Relaxed structures: amorphous In43Sn32Al25 oxide

A learned potential made each cell by melting and quenching, and DFT then relaxed it at 0 K.

A cell of the glass, with its volume free (Al10In16O63Sn12), relaxed in r2SCAN+rVV10:
101
Lattice="10.7033 0 0 0 10.7033 0 0 0 10.7033" pbc="T T T"
O 9.716 4.335 0.049
O 4.527 7.148 0.014
O 3.673 0.601 0.297
Sn 5.751 5.494 0.399
O 2.197 7.974 0.444
In 5.259 2.272 0.602
Sn 4.257 9.073 0.647
O 1.021 0.173 0.808
O 10.175 8.751 0.824
O 6.82 3.703 0.987
O 1.274 3.236 1.198
In 8.095 8.1 1.174
O 6.156 9.406 1.184
Sn 9.795 0.092 1.415
O 7.106 6.415 1.6
O 9.263 2.249 1.675
Sn 2.388 1.295 1.767
O 3.836 2.658 2.05
O 6.443 1.293 2.109
O 4.649 5.487 2.141
In 1.091 7.59 2.229
O 3.348 9.735 2.297
Sn 10.496 3.818 2.469
O 8.399 9.713 2.537
O 0.19 5.755 2.742
Sn 7.449 2.869 2.758
Al 4.125 4.063 3.014
In 6.371 10.258 3.204
O 10.5 0.175 3.254
O 8.723 4.269 3.416
In 6.087 6.138 3.535
O 2.719 7.357 3.61
O 2.21 1.391 3.727
O 5.816 3.774 3.689
O 10.449 8.236 3.706
O 2.792 4.673 3.99
O 5.718 8.282 4.047
Al 9.486 9.645 4.104
O 0.106 2.712 4.211
Sn 3.71 9.013 4.163
O 7.819 6.791 4.342
O 4.716 0.03 4.492
Al 0.751 0.781 4.641
O 7.808 1.92 4.629
In 9.889 6.502 4.645
O 7.734 9.8 4.938
O 2.101 10.083 5.13
In 1.894 3.362 5.262
O 5.002 5.703 5.427
Sn 3.021 6.234 5.362
Al 7.276 8.092 5.412
Al 3.415 0.757 5.542
In 9.093 3.472 5.518
O 3.874 2.456 5.584
In 5.84 2.973 5.64
O 10.163 10.475 5.613
O 10.546 4.891 5.747
O 3.631 8.075 5.976
O 1.21 7.076 6.09
O 1.495 1.56 6.215
O 8.974 7.872 6.175
Sn 8.329 0.531 6.326
O 7.382 4.252 6.461
O 2.484 4.777 6.791
In 1.419 9.064 6.874
O 6.694 1.507 6.975
O 9.535 1.99 7.027
O 6.508 7.786 7.045
O 3.942 10.603 7.061
In 6.1 5.686 7.346
In 0.509 5.771 7.584
In 4.589 8.559 7.698
O 5.271 3.651 7.776
O 8.115 10.048 7.926
Sn 0.601 1.863 8.043
Sn 8.734 8.066 8.125
Al 6.604 2.596 8.35
O 4.188 6.22 8.346
O 0.368 3.88 8.388
O 9.281 6.077 8.437
O 10.701 8.36 8.373
O 1.411 0.016 8.451
Sn 3.488 4.278 8.559
O 2.625 8.298 8.665
O 2.558 2.513 8.84
In 3.654 0.714 8.884
O 8.045 3.136 9.21
O 6.906 5.579 9.426
O 5.827 1.452 9.477
Al 8.533 4.864 9.469
O 4.937 9.603 9.457
O 1.967 5.375 9.688
Al 3.008 6.894 9.745
In 6.954 10.296 9.746
O 7.769 8.332 9.848
O 10.683 2.068 9.948
In 0.959 9.286 9.984
Al 0.72 3.816 10.193
O 4.479 4.09 10.335
Al 9.044 2.421 10.523
O 8.552 0.637 10.611

A cell of the glass, with its volume free (Al10In16O63Sn12), relaxed in r2SCAN+rVV10:
101
Lattice="10.908 0 0 0 10.908 0 0 0 10.908" pbc="T T T"
O 8.584 4.834 0.007
In 7.806 6.817 0.144
Sn 1.975 2.014 0.185
Al 1.394 9.923 0.295
O 10.466 9.857 0.32
O 7.286 2.53 0.474
O 5.784 6.424 0.451
Al 2.325 6.648 0.549
O 7.422 8.91 0.48
In 5.379 2.044 0.706
O 1.352 8.121 0.837
Al 10.476 8.165 0.781
O 0.584 2.995 1.181
O 4.1 10.058 1.22
O 1.795 0.108 1.735
O 3.364 2.212 1.687
Sn 6.261 9.97 1.702
O 3.305 5.963 1.838
In 7.862 3.959 1.867
O 7.587 6.086 2.294
O 9.703 7.85 2.296
Al 3.623 0.467 2.359
O 5.463 0.814 2.541
O 5.576 4.274 2.494
In 5.323 6.507 2.456
O 9.81 4.535 2.637
In 3.379 4.072 2.779
Al 0.12 3.28 2.905
O 5.633 8.519 2.878
O 7.84 10.382 2.978
Al 9.085 9.181 3.376
O 7.556 2.751 3.547
O 10.748 1.671 3.617
O 1.484 4.144 3.588
Sn 9.091 6.267 3.651
Sn 1.105 0.105 3.78
O 3.055 0.963 3.962
O 10.608 9.628 4.113
In 6.873 0.915 4.328
O 8.289 8.019 4.423
Sn 6.253 4.105 4.472
O 2.353 9.486 4.459
O 5.332 6.517 4.645
O 4.193 4.105 4.699
O 8.009 5.094 4.891
In 6.212 8.446 4.868
O 10.689 6.284 4.97
O 2.326 6.533 5.045
Al 1.134 5.004 5.113
O 5.362 10.402 5.198
In 1.012 8.153 5.431
O 6.045 2.362 5.621
O 10.709 3.65 5.576
O 8.527 0.366 5.665
Sn 3.467 10.83 5.671
O 1.172 0.612 5.817
In 10.225 1.658 5.844
Sn 3.908 5.628 5.998
O 2.164 4.542 6.505
O 5.989 4.839 6.544
In 9.319 4.717 6.594
O 7.077 8.673 6.763
O 10.439 8.71 7.016
Sn 8.77 9.843 7.039
Al 6.488 3.162 7.081
O 2.664 9.526 7.1
O 3.327 1.206 7.348
O 8.674 6.489 7.313
O 4.646 7.091 7.333
O 8.206 3.167 7.428
Sn 6.738 6.706 7.605
O 10.28 0.452 7.78
In 1.477 0.239 7.96
O 1.623 7.153 8.049
O 3.909 4.66 8.294
In 10.369 7.131 8.424
O 5.882 2.425 8.535
In 1.781 5.021 8.507
O 10.579 4.988 8.468
Sn 3.34 8.225 8.517
Sn 3.908 2.611 8.7
O 8.134 10.299 8.911
O 6.62 5.158 9.025
O 7.153 7.737 9.231
O 5.01 9.312 9.152
O 1.956 2.952 9.285
In 7.791 3.352 9.536
Al 6.781 9.414 9.723
In 9.719 0.46 9.891
O 9.658 2.48 9.938
O 2.6 9.606 9.884
Sn 4.878 5.409 9.975
O 1.017 0.561 10.084
O 3.476 6.884 10.074
O 3.733 1.164 10.212
O 9.831 7.221 10.404
Al 4.248 10.357 10.369
O 4.382 3.618 10.62
In 10.546 4.304 10.615
O 6.043 0.006 10.741
O 1.365 5.414 10.662

A cell of the glass, with its volume free (Al9In17O65Sn13), relaxed in r2SCAN+rVV10:
104
Lattice="10.9547 0 0 0 10.9547 0 0 0 10.9547" pbc="T T T"
O 3.651 7.063 0.041
Al 8.52 0.992 0.147
In 0.254 10.851 0.103
Sn 3.975 5.009 0.264
O 9.277 7.782 0.617
Sn 5.447 10.929 0.618
O 0.898 8.851 0.767
In 7.704 6.328 0.894
O 4.575 9.229 0.894
O 8.395 2.53 0.972
In 6.327 3.069 1.121
O 3.961 3.16 1.071
O 5.829 5.201 1.086
O 0.204 3.807 1.311
O 9.411 10.893 1.253
Al 2.494 2.236 1.644
O 1.158 0.924 1.676
In 2.62 7.865 1.658
O 6.248 1.044 2.004
Al 9.56 3.381 1.982
O 0.79 6.741 2.109
O 8.902 4.971 2.212
O 3.254 5.638 2.16
In 10.113 8.177 2.457
O 3.515 0.926 2.586
O 7.139 6.615 2.949
Sn 1.434 5.089 2.969
O 1.895 3.134 3.138
O 5.996 3.457 3.141
In 5.257 5.371 3.152
Sn 1.827 10.835 3.187
In 9.241 0.03 3.313
O 8.107 9.179 3.276
O 2.62 9.03 3.406
O 9.726 2.282 3.466
O 0.07 9.782 3.47
In 5.046 1.779 3.822
O 4.807 7.236 4.079
In 8.958 5.665 4.168
Sn 6.65 8.121 4.173
O 10.93 4.494 4.292
O 10.199 7.353 4.457
Al 0.589 2.72 4.567
O 1.211 1.003 4.692
O 2.064 6.186 4.658
In 1.236 8.213 4.883
O 6.74 1.34 4.964
O 7.804 4.238 5.109
Sn 8.458 2.388 5.246
O 4.528 4.88 5.152
O 9.004 0.289 5.336
O 5.906 9.539 5.416
Al 3.759 6.539 5.536
O 4.095 2.067 5.637
O 7.697 6.996 5.557
O 1.877 3.314 5.884
O 10.28 2.7 6.081
O 2.978 8.051 6.134
In 0.922 5.102 6.258
In 6.38 5.332 6.296
Al 3.757 3.725 6.388
Sn 7.257 10.859 6.363
In 2.338 1.24 6.468
In 9.348 7.888 6.636
O 0.206 8.91 6.561
O 5.093 6.985 6.795
O 2.899 5.359 7.029
O 10.151 5.859 6.954
Sn 4.54 9.103 6.988
O 2.891 10.323 7.191
O 8.031 1.691 7.336
O 5.288 3.749 7.453
O 8.097 9.422 7.481
O 0.568 0.665 7.595
O 5.649 10.874 7.595
O 7.598 4.789 7.842
Sn 9.962 1.794 7.944
Sn 1.164 9.7 8.144
O 3.181 2.149 8.212
In 5.333 1.829 8.376
In 3.303 6.58 8.648
O 10.523 3.601 8.751
Sn 9.263 5.359 8.756
O 9.201 7.388 8.82
O 1.488 7.798 8.916
O 4.379 8.486 8.896
Al 6.441 4.493 9.181
O 5.013 5.499 9.509
O 10.366 9.544 9.507
In 8.116 9.08 9.593
Al 2.779 1.263 9.666
O 1.886 10.724 9.76
O 9.759 1.202 9.864
O 6.267 2.897 9.936
O 2.38 4.985 9.985
O 4.404 0.862 10.192
O 7.894 5.042 10.238
O 10.715 5.714 10.175
Sn 10.906 7.704 10.279
Sn 0.751 3.956 10.372
Al 4.987 8.115 10.502
O 7.21 10.876 10.49
O 6.706 7.902 10.603
O 1.866 2.322 10.746

A cell of the glass, with its volume free (Al10In16O63Sn12), relaxed in r2SCAN+rVV10:
101
Lattice="10.7331 0 0 0 10.7331 0 0 0 10.7331" pbc="T T T"
In 5.668 0.81 0.086
O 0.906 4.797 0.375
In 7.803 8.155 0.48
Sn 4.554 3.901 0.562
O 7.543 10.413 0.571
Sn 9.937 2.57 0.703
O 9.872 7.275 0.743
O 8.952 4.309 0.805
O 5.964 5.392 0.797
In 0.53 9.024 0.809
O 1.994 10.719 0.917
O 6.091 2.703 1.053
O 2.91 2.969 1.296
O 3.432 5.564 1.483
O 4.288 8.555 1.683
O 4.568 0.612 1.887
In 7.189 4.085 2.15
Al 8.462 10.634 2.109
O 9.218 1.459 2.22
Sn 1.738 4.433 2.172
O 9.651 9.374 2.291
O 0.401 2.97 2.427
O 6.992 7.571 2.396
In 9.475 6.336 2.607
Sn 4.898 6.901 2.613
O 1.649 8.648 2.572
Sn 3.023 10.173 2.597
O 0.778 6.053 2.968
O 7.267 10.4 3.337
O 5.646 5.248 3.355
O 8.53 4.779 3.518
O 1.477 0.347 3.695
In 5.585 0.866 3.818
O 6.404 2.852 3.893
Sn 0.006 1.703 3.972
O 2.533 4.39 4.034
In 0.252 9.184 4.03
O 4.29 9.917 4.125
O 3.564 7.066 4.203
In 4.523 3.88 4.399
O 9.289 7.56 4.403
In 7.446 8.658 4.378
O 3.821 1.961 4.527
Sn 1.79 6.158 4.73
O 9.921 10.697 4.917
O 9.129 2.32 5.026
In 7.711 3.732 5.277
O 5.865 7.689 5.283
O 10.649 5.286 5.524
O 1.342 8.065 5.456
O 6.628 0.554 5.697
O 0.911 2.409 5.662
In 3.842 8.694 5.687
Al 9.358 6.422 5.8
O 7.792 5.663 6.062
Sn 8.569 0.725 6.163
Sn 2.705 1.673 6.156
O 5.224 4.676 6.206
Al 6.116 6.206 6.195
O 2.634 10.487 6.497
O 8.1 9.321 6.554
O 2.212 5.859 6.673
O 4.559 1.854 7.176
O 7.583 2.364 7.162
In 0.68 4.204 7.171
O 9.861 7.343 7.188
Al 5.935 0.844 7.285
O 5.006 9.962 7.29
Sn 1.267 7.553 7.483
O 2.427 3.177 7.613
O 5.927 6.841 7.803
O 3.116 8.313 7.763
Al 9.382 8.949 7.772
O 9.503 0.371 7.989
In 4.449 3.73 7.976
In 6.427 8.832 8.216
Al 3.348 10.089 8.152
O 0.359 9.202 8.28
O 9.583 4.123 8.409
Al 8.088 3.166 8.674
O 2.065 0.464 8.848
O 0.841 6.112 8.845
O 6.719 0.44 8.875
O 6.525 4.051 8.914
Al 0.325 0.18 8.954
O 8.286 9.064 9.198
O 4.122 5.124 9.57
Sn 6.157 5.935 9.579
Al 8.422 0.172 9.68
O 7.998 6.529 9.845
O 4.204 10.194 9.841
O 4.225 2.342 9.906
O 8.521 1.998 9.997
In 9.852 5.593 10.003
O 0.585 2.082 10.074
O 5.64 7.921 10.155
In 2.341 6.071 10.299
O 10.127 10.484 10.415
Sn 2.467 1.546 10.545
O 2.383 8.097 10.468
Al 4.062 8.662 10.679
